Relaxed structures from a DFT study of Ga on Ge's site in free-standing monolayer GeS (puckered)

They can include metastable forms and reference structures, such as a clean host or a free molecule. Learned potentials proposed many of the starting structures, and made any amorphous part.

A slab (GaGe49S50, charge +2, net moment 1 μB), relaxed in r2SCAN+rVV10:
100
Lattice="17.6653 0 0 0 23.0312 0 0 0 19" pbc="T T F"
S 2.502 1.77 7.824
Ge 3.601 4.133 8.056
Ge 3.504 9.054 8.248
Ge 7.052 9.058 8.249
Ge 0.001 13.735 8.242
Ge 3.527 13.715 8.216
Ge 7.052 13.704 8.198
Ge 10.568 13.716 8.223
Ge 14.131 13.737 8.246
Ge 3.511 18.366 8.242
Ge 7.006 18.381 8.182
Ge 7.247 4.566 8.31
Ge 0.017 9.093 8.331
Ge 10.633 9.103 8.286
Ge 14.184 9.09 8.318
Ge 0.001 18.368 8.286
Ge 10.553 18.398 8.263
Ge 14.097 18.382 8.305
Ge 17.483 22.964 8.342
Ge 10.634 0 8.361
Ge 7.147 0.261 8.398
Ge 10.757 4.574 8.421
Ge 14.114 22.931 8.389
Ge 14.283 4.624 8.546
S 5.277 7.427 8.532
S 5.293 12.107 8.529
S 5.272 16.771 8.537
S 5.53 2.884 8.622
S 8.862 7.501 8.625
S 1.757 12.127 8.563
S 8.818 12.102 8.552
S 12.356 12.149 8.58
S 15.896 12.146 8.6
S 1.764 16.765 8.574
S 8.773 16.813 8.558
S 12.315 16.789 8.587
S 15.888 16.793 8.593
S 8.787 21.513 8.631
S 5.158 21.803 8.567
S 8.987 2.964 8.711
S 1.746 7.464 8.659
S 12.405 7.527 8.701
S 15.936 7.497 8.745
S 15.831 21.259 8.669
S 12.335 21.363 8.679
S 1.764 21.494 8.7
S 12.513 2.997 8.809
Ge 3.356 0.055 8.957
S 16.028 3.013 8.955
Ge 0.364 4.303 9.071
Ga 1.513 2.278 10.104
S 3.454 4.956 10.359
S 3.544 9.824 10.537
S 7.041 9.781 10.542
S 3.537 14.432 10.527
S 7.043 14.432 10.503
S -0.001 14.455 10.549
S 10.55 14.461 10.521
S 14.109 14.478 10.544
S 6.969 19.209 10.477
S 7.115 5.223 10.61
S 0.022 9.855 10.62
S 10.597 9.852 10.573
S 14.134 9.894 10.596
S 0.007 19.044 10.615
S 14.082 19.01 10.634
S 3.537 19.108 10.564
S 10.512 19.085 10.576
S 14.13 0.547 10.716
S 17.646 0.533 10.66
S 10.639 0.647 10.689
S 7.097 0.751 10.738
S 10.638 5.299 10.717
S 14.175 5.347 10.835
Ge 5.187 6.647 10.796
Ge 5.299 11.42 10.843
Ge 5.29 16.032 10.846
Ge 1.807 11.448 10.879
Ge 8.788 11.41 10.863
Ge 12.349 11.472 10.892
Ge 15.921 11.471 10.916
Ge 1.781 16.031 10.88
Ge 8.775 16.043 10.857
Ge 12.318 16.049 10.879
Ge 15.897 16.049 10.894
Ge 5.233 20.741 10.912
Ge 8.784 20.736 10.904
S 3.419 0.998 10.999
Ge 8.941 2.304 11.036
Ge 5.424 2.496 10.992
Ge 1.949 6.808 10.97
Ge 8.843 6.896 10.952
Ge 12.379 6.919 11.039
Ge 1.736 20.614 11.03
Ge 12.317 20.618 10.977
Ge 15.855 20.609 10.975
Ge 12.431 2.197 11.083
S 17.663 5.425 11.104
Ge 15.88 7.043 11.108
Ge 15.901 2.096 11.176

A slab (GaGe49S50, charge +2, net moment 1 μB), relaxed in r2SCAN+rVV10:
100
Lattice="17.6653 0 0 0 23.0312 0 0 0 19" pbc="T T F"
S 1.767 3.163 8.01
Ge 3.662 4.745 8.023
Ge 17.536 4.745 8.025
Ge 7.132 4.615 8.065
Ge 10.601 4.591 8.093
Ge 14.068 4.616 8.068
Ge 3.578 22.871 8.09
Ge 10.601 22.94 8.138
Ge 17.622 22.869 8.089
Ge 7.072 22.952 8.135
Ge 14.129 22.95 8.138
S 5.328 3.026 8.31
S 15.871 3.026 8.312
Ge 3.537 9.203 8.259
Ge 7.062 9.209 8.271
Ge 10.6 9.221 8.26
Ge 14.137 9.21 8.271
Ge 17.662 9.203 8.259
Ge 0.001 13.759 8.347
Ge 3.533 13.759 8.347
Ge 7.064 13.757 8.349
Ge 14.135 13.757 8.349
Ge 0.005 18.314 8.299
Ge 3.53 18.314 8.298
Ge 7.061 18.328 8.304
Ge 10.6 18.34 8.306
Ge 14.139 18.329 8.305
S 8.852 2.977 8.394
S 12.349 2.977 8.396
Ge 10.599 13.753 8.352
S 1.767 7.576 8.503
S 5.299 7.583 8.539
S 8.837 7.61 8.524
S 12.362 7.61 8.525
S 15.9 7.584 8.54
S 5.307 21.338 8.54
S 15.893 21.336 8.543
S 1.767 21.355 8.525
S 8.825 21.364 8.531
S 12.375 21.363 8.532
S 1.767 12.157 8.657
S 5.302 12.158 8.664
S 8.832 12.159 8.672
S 12.367 12.16 8.673
S 15.897 12.158 8.665
S 1.767 16.727 8.662
S 5.302 16.738 8.668
S 15.898 16.738 8.669
S 8.835 16.757 8.68
S 12.364 16.758 8.68
Ga 1.768 1.939 9.839
S 7.052 0.741 10.4
S 10.6 0.689 10.417
S 14.148 0.739 10.402
S 3.571 0.801 10.431
S 17.629 0.801 10.43
S 0.019 5.161 10.372
S 3.514 5.16 10.37
S 7.081 5.236 10.402
S 14.118 5.237 10.404
S 10.6 5.252 10.417
Ge 5.372 2.448 10.638
Ge 15.83 2.447 10.64
S 0.004 9.812 10.588
S 3.53 9.811 10.588
S 7.063 9.816 10.601
S 10.599 9.828 10.594
S 14.136 9.817 10.601
S 0.007 19.084 10.594
S 3.527 19.085 10.593
S 7.063 19.11 10.594
S 10.6 19.134 10.587
S 14.137 19.109 10.595
Ge 8.85 2.304 10.713
Ge 12.351 2.302 10.715
S 0 14.442 10.661
S 3.535 14.442 10.662
S 7.069 14.451 10.66
S 10.6 14.454 10.661
S 14.131 14.451 10.66
Ge 1.767 6.789 10.765
Ge 5.288 6.782 10.809
Ge 8.838 6.837 10.803
Ge 12.361 6.837 10.805
Ge 15.911 6.784 10.81
Ge 1.767 20.686 10.871
Ge 5.288 20.689 10.882
Ge 8.824 20.729 10.864
Ge 12.375 20.728 10.866
Ge 15.912 20.688 10.884
Ge 1.767 11.413 10.95
Ge 5.291 11.411 10.957
Ge 8.827 11.411 10.965
Ge 12.372 11.411 10.965
Ge 15.908 11.412 10.957
Ge 1.767 16.042 10.981
Ge 5.295 16.045 10.984
Ge 8.831 16.048 10.99
Ge 12.368 16.048 10.99
Ge 15.904 16.045 10.984

A slab (GaGe49S50, charge +1), relaxed in r2SCAN+rVV10:
100
Lattice="17.6653 0 0 0 23.0312 0 0 0 19" pbc="T T F"
S 1.767 3.152 8.034
Ge 7.138 4.616 8.097
Ge 10.6 4.594 8.126
Ge 14.061 4.614 8.098
Ge 3.665 4.735 8.053
Ge 17.534 4.734 8.055
Ge 3.579 22.884 8.126
Ge 17.619 22.883 8.125
Ge 7.076 22.966 8.165
Ge 10.601 22.956 8.166
Ge 14.125 22.964 8.167
S 5.33 3.017 8.329
S 15.869 3.016 8.33
Ge 3.538 9.189 8.272
Ge 7.062 9.201 8.281
Ge 10.599 9.221 8.267
Ge 14.137 9.202 8.282
Ge 17.661 9.189 8.272
Ge 3.533 13.753 8.35
Ge 7.065 13.756 8.347
Ge 10.599 13.755 8.348
Ge 14.134 13.756 8.349
Ge 0.003 18.319 8.31
Ge 3.53 18.319 8.308
Ge 7.062 18.337 8.308
Ge 14.137 18.337 8.311
Ge 10.6 18.352 8.306
S 8.851 2.968 8.412
S 12.347 2.967 8.413
Ge 0 13.753 8.351
S 1.767 7.558 8.514
S 5.296 7.565 8.546
S 8.836 7.595 8.519
S 12.363 7.596 8.52
S 15.902 7.566 8.547
S 5.303 21.345 8.545
S 15.897 21.343 8.549
S 1.767 21.365 8.538
S 8.823 21.364 8.526
S 12.377 21.363 8.527
S 1.767 12.145 8.647
S 5.3 12.147 8.648
S 8.83 12.147 8.648
S 12.368 12.147 8.648
S 15.899 12.147 8.65
S 1.767 16.727 8.65
S 5.299 16.737 8.65
S 15.9 16.737 8.653
S 8.833 16.755 8.653
S 12.366 16.755 8.655
Ga 1.769 1.937 9.868
S 7.052 0.732 10.432
S 10.6 0.675 10.45
S 14.148 0.731 10.434
S 0.019 5.15 10.395
S 3.512 5.148 10.394
S 7.081 5.229 10.429
S 10.599 5.249 10.446
S 14.117 5.23 10.43
S 3.57 0.802 10.47
S 17.631 0.804 10.468
S 0.004 9.802 10.593
S 3.53 9.802 10.593
S 7.062 9.808 10.605
S 10.599 9.82 10.598
S 14.136 9.808 10.606
S 0.008 19.081 10.607
S 3.526 19.081 10.605
S 7.061 19.104 10.602
S 10.599 19.126 10.593
S 14.138 19.103 10.605
Ge 8.855 2.304 10.731
Ge 12.345 2.303 10.732
Ge 5.381 2.448 10.655
Ge 15.82 2.446 10.656
S 0 14.436 10.662
S 3.534 14.436 10.661
S 7.068 14.446 10.656
S 10.599 14.448 10.655
S 14.131 14.445 10.658
Ge 1.766 6.782 10.773
Ge 5.29 6.781 10.816
Ge 8.84 6.85 10.8
Ge 12.359 6.85 10.801
Ge 15.907 6.783 10.816
Ge 1.767 11.41 10.937
Ge 5.294 11.412 10.939
Ge 8.829 11.42 10.942
Ge 12.369 11.42 10.942
Ge 15.905 11.412 10.94
Ge 1.767 20.681 10.877
Ge 5.293 20.685 10.882
Ge 8.828 20.732 10.857
Ge 12.371 20.732 10.859
Ge 15.907 20.685 10.885
Ge 1.767 16.039 10.966
Ge 5.299 16.046 10.963
Ge 15.9 16.045 10.965
Ge 8.833 16.055 10.963
Ge 12.365 16.055 10.964

A slab (GaGe49S50, net moment 1 μB), relaxed in r2SCAN+rVV10:
100
Lattice="17.6653 0 0 0 23.0312 0 0 0 19" pbc="T T F"
Ge 3.572 4.591 8.125
Ge 17.627 4.59 8.125
Ge 7.078 4.555 8.161
Ge 10.6 4.56 8.167
Ge 14.122 4.554 8.16
Ge 0.003 9.169 8.224
Ge 3.531 9.169 8.224
Ge 7.062 9.181 8.227
Ge 10.6 9.187 8.221
Ge 14.138 9.181 8.228
Ge 3.55 22.979 8.236
Ge 7.072 22.957 8.196
Ge 10.6 22.953 8.191
Ge 14.128 22.957 8.196
Ge 17.65 22.978 8.237
S 1.767 3.007 8.313
Ge 0.002 13.774 8.266
Ge 3.532 13.774 8.266
Ge 7.064 13.773 8.264
Ge 10.6 13.773 8.265
Ge 14.136 13.773 8.265
Ge 0.003 18.373 8.264
Ge 3.531 18.373 8.263
Ge 7.066 18.366 8.256
Ge 10.6 18.361 8.251
Ge 14.134 18.366 8.256
S 5.308 2.949 8.452
S 8.84 2.947 8.468
S 12.36 2.947 8.468
S 15.892 2.949 8.453
S 1.767 7.552 8.505
S 5.299 7.565 8.511
S 8.833 7.575 8.5
S 12.366 7.575 8.5
S 15.9 7.565 8.511
S 8.834 21.35 8.518
S 12.366 21.349 8.518
S 5.303 21.356 8.53
S 15.897 21.355 8.531
S 1.767 12.166 8.56
S 5.298 12.165 8.56
S 8.831 12.166 8.56
S 12.368 12.166 8.56
S 15.902 12.165 8.56
S 1.767 16.766 8.574
S 5.296 16.765 8.57
S 8.831 16.758 8.566
S 12.368 16.758 8.567
S 15.904 16.765 8.571
S 1.767 21.391 8.555
S 3.527 5.203 10.45
S 10.6 0.647 10.481
S 3.57 0.679 10.537
S 7.078 0.661 10.482
S 14.122 0.661 10.482
S 17.629 0.679 10.537
Ga 1.767 2.189 10.513
S 0.007 5.203 10.45
S 7.071 5.242 10.467
S 14.128 5.243 10.467
S 10.6 5.251 10.471
S 0.003 9.84 10.533
S 3.531 9.84 10.533
S 7.065 9.844 10.538
S 10.6 9.847 10.534
S 14.135 9.844 10.538
S 10.6 19.075 10.547
S 0.001 14.461 10.571
S 3.533 14.461 10.57
S 7.064 14.461 10.568
S 10.6 14.459 10.569
S 14.135 14.461 10.569
S 0.002 19.084 10.561
S 3.533 19.084 10.56
S 7.069 19.075 10.552
S 14.131 19.075 10.553
Ge 5.329 2.295 10.771
Ge 8.843 2.26 10.774
Ge 12.358 2.261 10.774
Ge 15.871 2.295 10.772
Ge 1.767 6.808 10.79
Ge 5.288 6.821 10.798
Ge 15.911 6.821 10.798
Ge 8.832 6.852 10.791
Ge 12.368 6.852 10.791
Ge 5.306 20.689 10.841
Ge 8.835 20.688 10.83
Ge 12.364 20.688 10.83
Ge 15.894 20.689 10.841
Ge 1.767 11.445 10.854
Ge 5.296 11.446 10.854
Ge 15.904 11.446 10.854
Ge 8.832 11.45 10.855
Ge 12.368 11.45 10.855
Ge 1.767 16.069 10.875
Ge 5.299 16.069 10.872
Ge 8.832 16.068 10.869
Ge 12.367 16.068 10.869
Ge 15.901 16.069 10.873
Ge 1.767 20.694 10.857

A slab (GaGe49S50, net moment 1 μB), relaxed in r2SCAN+rVV10:
100
Lattice="17.6653 0 0 0 23.0312 0 0 0 19" pbc="T T F"
Ge 3.626 22.733 7.717
Ge 0.211 22.775 7.746
Ge 7.106 22.932 7.939
Ge 7.059 4.567 8.034
Ge 3.514 4.665 8.038
Ge 3.572 18.286 8.01
Ge 7.115 18.319 8.049
S 1.831 21.105 8.044
S 1.669 3.119 8.074
Ge 10.607 4.541 8.109
Ge 17.505 4.664 8.103
Ge 3.514 9.164 8.14
Ge 7.045 9.156 8.146
Ge 3.537 13.754 8.128
Ge 7.08 13.766 8.146
Ge 17.658 13.751 8.148
Ge 17.651 18.316 8.056
Ge 10.643 18.381 8.105
Ge 14.177 18.389 8.121
Ge 10.648 23.003 8.064
Ge 14.215 0.109 8.208
S 5.236 2.979 8.198
Ge 14.131 4.508 8.154
Ge 10.564 9.171 8.15
Ge 14.104 9.196 8.174
Ge 17.642 9.187 8.161
Ge 10.612 13.764 8.164
Ge 14.126 13.754 8.172
S 5.397 21.228 8.189
S 8.814 2.94 8.333
S 8.886 21.365 8.315
S 5.274 7.549 8.435
S 8.806 7.544 8.435
S 1.739 7.566 8.436
S 12.336 7.575 8.43
S 5.309 12.16 8.449
S 1.769 16.727 8.362
S 5.345 16.707 8.381
S 8.892 16.747 8.417
S 15.891 16.727 8.428
S 12.461 21.448 8.388
S 12.356 2.922 8.466
S 15.87 7.596 8.466
S 12.361 12.147 8.484
S 15.891 12.149 8.478
S 1.765 12.154 8.455
S 8.842 12.162 8.467
S 12.413 16.795 8.456
S 16.038 21.534 8.462
S 15.913 2.933 8.571
Ga 1.297 1.374 9.508
S 3.412 0.5 9.967
S 6.961 0.629 10.221
S 0.044 19.058 10.34
S 3.564 19.052 10.293
S 7.097 19.07 10.331
S 10.543 0.621 10.372
Ge 5.106 2.19 10.446
S 3.487 5.181 10.372
S 7.016 5.173 10.359
S 10.562 5.225 10.41
S 14.086 5.293 10.429
S 17.641 5.256 10.429
S 7.052 9.846 10.449
S 3.528 9.852 10.445
S 0.013 14.471 10.443
S 3.545 14.476 10.42
S 7.089 14.476 10.444
S 10.642 19.131 10.382
S 14.211 19.17 10.403
Ge 1.808 20.678 10.443
S 14.135 0.666 10.521
S 10.575 9.84 10.462
S 14.112 9.853 10.487
S 17.662 9.857 10.47
S 10.623 14.484 10.46
S 14.138 14.464 10.471
Ge 5.326 20.677 10.538
Ge 8.742 2.216 10.622
Ge 8.847 20.71 10.631
Ge 1.758 6.831 10.727
Ge 5.259 6.777 10.717
Ge 8.773 6.795 10.718
Ge 12.31 6.869 10.724
Ge 5.294 11.459 10.749
Ge 1.781 16.088 10.688
Ge 5.319 16.084 10.7
Ge 8.855 16.094 10.729
Ge 15.909 16.075 10.738
Ge 16.022 20.727 10.741
Ge 12.416 20.763 10.683
Ge 12.318 2.212 10.771
Ge 15.875 6.871 10.763
Ge 1.769 11.464 10.759
Ge 8.818 11.452 10.765
Ge 12.339 11.452 10.785
Ge 15.89 11.458 10.781
Ge 12.389 16.092 10.76
Ge 15.787 2.483 10.961
S 0.028 1.196 11.283

A slab (GaGe49S50, charge +1), relaxed in HSE06:
100
Lattice="17.7165 0 0 0 23.2662 0 0 0 19" pbc="T T F"
S 1.77 3.235 8.035
Ge 7.165 4.68 8.098
Ge 10.631 4.655 8.127
Ge 14.096 4.682 8.098
Ge 3.682 4.811 8.052
Ge 17.576 4.814 8.054
Ge 3.595 23.095 8.085
Ge 17.666 23.092 8.082
Ge 7.098 23.205 8.163
Ge 10.631 23.2 8.174
Ge 14.164 23.202 8.161
S 5.347 3.087 8.313
S 15.913 3.09 8.315
Ge 3.551 9.282 8.265
Ge 7.085 9.296 8.28
Ge 10.628 9.316 8.274
Ge 14.173 9.298 8.278
Ge 17.71 9.283 8.264
Ge -0.001 13.885 8.337
Ge 3.545 13.885 8.338
Ge 7.088 13.89 8.347
Ge 14.171 13.89 8.345
Ge 0.002 18.491 8.29
Ge 3.543 18.491 8.291
Ge 7.085 18.52 8.311
Ge 10.63 18.539 8.314
Ge 14.175 18.519 8.309
S 8.879 3.028 8.41
S 12.383 3.029 8.41
Ge 10.629 13.891 8.352
S 1.772 7.652 8.505
S 5.314 7.658 8.54
S 8.861 7.688 8.526
S 12.397 7.691 8.524
S 15.945 7.66 8.537
S 1.774 21.585 8.514
S 5.326 21.575 8.544
S 8.85 21.609 8.539
S 12.411 21.607 8.537
S 15.935 21.571 8.54
S 1.772 12.277 8.635
S 5.317 12.28 8.644
S 15.943 12.28 8.642
S 1.772 16.902 8.635
S 5.319 16.916 8.648
S 15.942 16.916 8.646
S 8.858 12.282 8.654
S 12.401 12.282 8.653
S 8.86 16.941 8.665
S 12.399 16.94 8.663
Ga 1.773 1.939 9.811
S 10.632 0.716 10.446
S 3.583 0.822 10.413
S 7.069 0.776 10.417
S 14.194 0.773 10.414
S 17.677 0.818 10.409
S 0.01 5.242 10.389
S 3.532 5.238 10.389
S 7.101 5.3 10.426
S 10.63 5.322 10.444
S 14.158 5.305 10.426
Ge 5.386 2.487 10.627
Ge 15.878 2.483 10.628
S 0.004 9.918 10.578
S 3.539 9.917 10.579
S 7.082 9.924 10.598
S 10.629 9.934 10.599
S 14.177 9.925 10.597
S 0 14.593 10.64
S 3.544 14.593 10.641
S 7.088 14.603 10.649
S 14.172 14.603 10.647
S 0.009 19.282 10.577
S 3.537 19.282 10.579
S 7.082 19.313 10.596
S 10.63 19.341 10.592
S 14.178 19.311 10.594
Ge 8.88 2.345 10.72
Ge 12.386 2.343 10.721
S 10.63 14.606 10.653
Ge 1.772 6.866 10.76
Ge 5.313 6.865 10.806
Ge 8.865 6.922 10.799
Ge 12.394 6.925 10.798
Ge 15.945 6.87 10.804
Ge 1.773 20.879 10.85
Ge 1.772 11.525 10.92
Ge 5.308 11.527 10.928
Ge 8.854 11.534 10.94
Ge 12.405 11.534 10.939
Ge 15.951 11.527 10.927
Ge 1.772 16.195 10.945
Ge 5.304 20.887 10.873
Ge 8.852 20.943 10.86
Ge 12.41 20.942 10.859
Ge 15.956 20.886 10.87
Ge 5.312 16.2 10.953
Ge 8.858 16.21 10.965
Ge 12.402 16.21 10.963
Ge 15.948 16.2 10.951

A slab (GaGe49S50, charge -1), relaxed in r2SCAN+rVV10:
100
Lattice="17.6653 0 0 0 23.0312 0 0 0 19" pbc="T T F"
Ge 10.598 4.54 8.025
Ge 14.18 4.514 8.045
Ge 0.007 9.164 8.031
Ge 3.529 9.165 8.036
Ge 7.061 9.169 8.025
Ge 10.598 9.158 8.014
Ge 14.138 9.169 8.016
Ge 0.006 13.79 8.026
Ge 3.53 13.791 8.031
Ge 7.059 13.786 8.018
Ge 10.599 13.787 8.009
Ge 14.14 13.785 8.01
Ge 10.599 18.343 7.987
Ge 0.005 18.41 8.035
Ge 3.532 18.413 8.045
Ge 7.071 18.374 8.013
Ge 14.128 18.371 8
Ge 7.073 22.939 8.014
Ge 10.598 22.943 7.995
Ge 14.125 22.938 7.997
Ge 0.043 4.5 8.054
Ge 3.496 4.498 8.063
Ge 7.017 4.513 8.058
Ge 3.544 23.012 8.136
Ge 17.659 23.009 8.123
S 8.826 2.94 8.331
S 12.371 2.94 8.324
S 1.767 7.565 8.342
S 5.302 7.574 8.339
S 8.828 7.562 8.326
S 12.37 7.563 8.32
S 15.898 7.573 8.33
S 1.768 12.181 8.328
S 5.294 12.18 8.322
S 8.83 12.182 8.306
S 12.369 12.181 8.301
S 15.906 12.18 8.314
S 8.831 16.738 8.292
S 12.368 16.737 8.286
S 1.769 16.791 8.331
S 5.292 16.779 8.317
S 15.908 16.777 8.305
S 5.323 21.326 8.296
S 8.847 21.327 8.292
S 12.35 21.327 8.284
S 15.877 21.326 8.278
S 5.28 2.908 8.399
S 15.919 2.91 8.379
S 1.768 21.378 8.361
S 1.767 2.96 8.457
S 7.105 0.584 10.313
S 10.6 0.609 10.291
S 14.094 0.585 10.296
S 7.062 5.257 10.345
S 10.6 5.251 10.319
S 14.138 5.255 10.334
S 0 9.882 10.33
S 3.533 9.882 10.335
S 7.07 9.886 10.322
S 10.601 9.882 10.307
S 14.131 9.885 10.313
S 0.001 14.487 10.322
S 3.532 14.487 10.328
S 7.062 14.477 10.316
S 10.601 14.466 10.309
S 14.138 14.477 10.307
S 7.083 19.042 10.305
S 10.601 19.022 10.284
S 14.119 19.041 10.292
S 3.543 19.087 10.339
S 17.655 19.087 10.327
S 3.588 0.528 10.417
S 17.61 0.528 10.404
S 3.542 5.284 10.367
S 17.656 5.281 10.36
Ge 8.832 2.204 10.616
Ge 12.37 2.205 10.609
Ge 5.297 6.871 10.648
Ge 8.829 6.851 10.625
Ge 12.373 6.851 10.618
Ge 15.901 6.869 10.638
Ge 1.766 11.486 10.629
Ge 5.3 11.487 10.623
Ge 8.836 11.489 10.606
Ge 12.366 11.488 10.601
Ge 15.899 11.487 10.615
Ge 1.766 16.1 10.622
Ge 5.301 16.096 10.614
Ge 8.836 16.081 10.596
Ge 12.367 16.082 10.59
Ge 15.898 16.097 10.603
Ge 8.846 20.642 10.591
Ge 12.357 20.641 10.582
Ge 1.765 20.709 10.644
Ge 5.323 20.699 10.599
Ge 15.877 20.7 10.58
Ge 5.28 2.134 10.692
Ge 15.92 2.136 10.671
Ge 1.764 6.864 10.658
Ga 1.766 2.301 11.013

A slab (GaGe49S50, charge -1), relaxed in r2SCAN+rVV10:
100
Lattice="17.6653 0 0 0 23.0312 0 0 0 19" pbc="T T F"
Ge 0.17 22.855 7.513
Ge 3.605 22.799 7.672
Ge 3.574 18.33 7.834
Ge 17.64 18.329 7.818
S 1.839 21.121 7.777
Ge 7.111 18.338 7.894
Ge 7.104 22.946 7.869
Ge 7.03 4.526 8.024
Ge 3.462 4.593 8.013
Ge 3.521 9.148 8.034
Ge 7.05 9.133 8.046
Ge 10.565 9.144 8.046
Ge 17.653 9.173 8.044
Ge 3.541 13.761 7.951
Ge 7.079 13.775 7.986
Ge 10.61 13.772 8.001
Ge 14.121 13.763 7.998
Ge 17.66 13.76 7.962
Ge 10.632 18.394 7.955
Ge 14.164 18.417 7.961
Ge 10.648 23 7.995
Ge 14.227 0.083 8.133
Ge 10.63 4.506 8.095
Ge 14.182 4.453 8.139
Ge 17.571 4.566 8.086
Ge 14.111 9.178 8.056
S 1.777 16.745 8.141
S 5.397 21.253 8.06
S 5.223 2.943 8.206
S 1.688 3.045 8.218
S 5.341 16.725 8.2
S 8.885 16.746 8.235
S 15.872 16.731 8.211
S 8.883 21.363 8.207
S 8.817 2.927 8.318
S 12.342 7.563 8.348
S 1.767 12.163 8.284
S 5.312 12.166 8.289
S 8.841 12.171 8.311
S 12.358 12.154 8.321
S 15.891 12.16 8.305
S 12.404 16.803 8.274
S 12.44 21.428 8.272
S 16.008 21.504 8.31
S 5.281 7.545 8.363
S 8.809 7.526 8.364
S 1.747 7.567 8.358
S 15.877 7.594 8.372
S 12.378 2.899 8.468
S 15.94 2.894 8.624
Ga 1.073 1.084 9.52
S 3.383 0.411 9.951
S 0.038 19.041 10.084
S 3.534 19.084 10.111
Ge 1.753 20.733 10.126
S 6.963 0.58 10.168
S 0.014 14.503 10.24
S 3.538 14.503 10.229
S 7.085 19.047 10.176
S 10.63 19.092 10.237
S 10.543 0.569 10.314
S 3.498 5.218 10.347
S 7.017 5.182 10.335
S -0.001 9.901 10.338
S 3.53 9.894 10.323
S 7.057 9.883 10.331
S 10.579 9.872 10.338
S 7.081 14.496 10.274
S 10.621 14.502 10.288
S 14.14 14.487 10.285
S 14.205 19.142 10.25
Ge 5.044 2.087 10.433
S 10.575 5.231 10.38
S 14.105 5.319 10.388
S 17.644 5.306 10.405
S 14.117 9.893 10.353
Ge 5.309 20.679 10.39
S 14.151 0.564 10.462
Ge 1.777 16.134 10.466
Ge 5.309 16.112 10.511
Ge 8.85 16.115 10.544
Ge 15.911 16.113 10.519
Ge 8.838 20.672 10.505
Ge 8.74 2.159 10.588
Ge 1.77 11.509 10.598
Ge 5.296 11.499 10.596
Ge 8.823 11.488 10.615
Ge 12.343 11.489 10.626
Ge 15.893 11.502 10.616
Ge 12.389 16.113 10.572
Ge 12.413 20.73 10.551
Ge 16.032 20.722 10.553
Ge 5.261 6.8 10.659
Ge 8.778 6.798 10.657
Ge 1.765 6.86 10.671
Ge 12.326 6.882 10.652
Ge 15.889 6.909 10.686
Ge 12.362 2.115 10.753
Ge 15.787 2.471 11.035
S 0.112 1.491 11.487

A slab (GaGe49S50, charge -1), relaxed in HSE06:
100
Lattice="17.7165 0 0 0 23.2662 0 0 0 19" pbc="T T F"
Ge 0.182 23.056 7.505
Ge 3.617 22.998 7.677
Ge 3.585 18.502 7.829
Ge 17.696 18.497 7.807
S 1.85 21.319 7.767
Ge 3.55 13.889 7.95
Ge 7.132 18.508 7.889
Ge 10.662 18.56 7.945
Ge 14.202 18.582 7.947
Ge 7.125 23.149 7.87
Ge 7.041 4.544 8.048
Ge 3.459 4.609 8.038
Ge 3.527 9.223 8.045
Ge 7.097 13.901 7.983
Ge 10.636 13.897 7.997
Ge 14.162 13.89 7.992
Ge 17.71 13.886 7.957
Ge 10.676 23.214 8
Ge 14.267 0.065 8.137
Ge 10.654 4.524 8.117
Ge 17.609 4.597 8.11
Ge 7.064 9.207 8.055
Ge 10.591 9.221 8.056
Ge 14.146 9.258 8.063
Ge 17.703 9.252 8.054
S 1.784 16.911 8.129
S 5.416 21.451 8.053
S 5.226 2.963 8.236
S 1.672 3.068 8.246
Ge 14.211 4.484 8.164
S 5.357 16.894 8.189
S 8.911 16.914 8.225
S 15.919 16.9 8.195
S 8.912 21.569 8.2
S 8.834 2.946 8.344
S 1.771 12.291 8.283
S 5.324 12.293 8.289
S 8.864 12.296 8.31
S 12.393 12.281 8.317
S 15.935 12.287 8.302
S 12.437 16.967 8.261
S 12.477 21.644 8.263
S 16.05 21.712 8.293
S 1.749 7.645 8.377
S 5.291 7.62 8.379
S 8.83 7.603 8.381
S 12.373 7.643 8.365
S 15.919 7.677 8.382
S 12.408 2.921 8.495
S 15.971 2.932 8.65
Ga 1.074 1.074 9.528
S 3.391 0.377 9.954
S 0.04 19.225 10.066
S 3.546 19.267 10.1
Ge 1.763 20.919 10.11
S 6.98 0.558 10.165
S 0.013 14.655 10.226
S 3.547 14.655 10.218
S 7.109 19.23 10.165
S 10.665 19.279 10.221
S 14.245 19.326 10.228
S 10.57 0.552 10.316
S 7.034 5.236 10.348
S 3.536 10.004 10.322
S 7.073 9.99 10.328
S 10.608 9.982 10.337
S 14.155 10.004 10.349
S 17.712 10.011 10.337
S 7.101 14.647 10.262
S 10.65 14.649 10.275
S 14.181 14.639 10.27
Ge 5.051 2.057 10.446
S 3.504 5.276 10.361
S 10.6 5.288 10.391
S 14.143 5.378 10.402
S 17.685 5.374 10.417
Ge 1.781 16.287 10.448
Ge 5.328 20.863 10.377
S 14.19 0.553 10.464
Ge 5.324 16.264 10.495
Ge 8.876 16.265 10.528
Ge 15.956 16.267 10.498
Ge 8.868 20.858 10.491
Ge 12.452 20.919 10.532
Ge 16.076 20.905 10.526
Ge 8.76 2.136 10.6
Ge 1.772 11.62 10.591
Ge 5.309 11.608 10.591
Ge 8.844 11.596 10.608
Ge 12.376 11.6 10.617
Ge 15.936 11.614 10.607
Ge 12.422 16.262 10.553
Ge 1.768 6.919 10.685
Ge 5.272 6.853 10.669
Ge 8.798 6.852 10.666
Ge 12.355 6.938 10.663
Ge 15.927 6.976 10.692
Ge 12.397 2.095 10.766
Ge 15.82 2.473 11.052
S 0.101 1.499 11.495
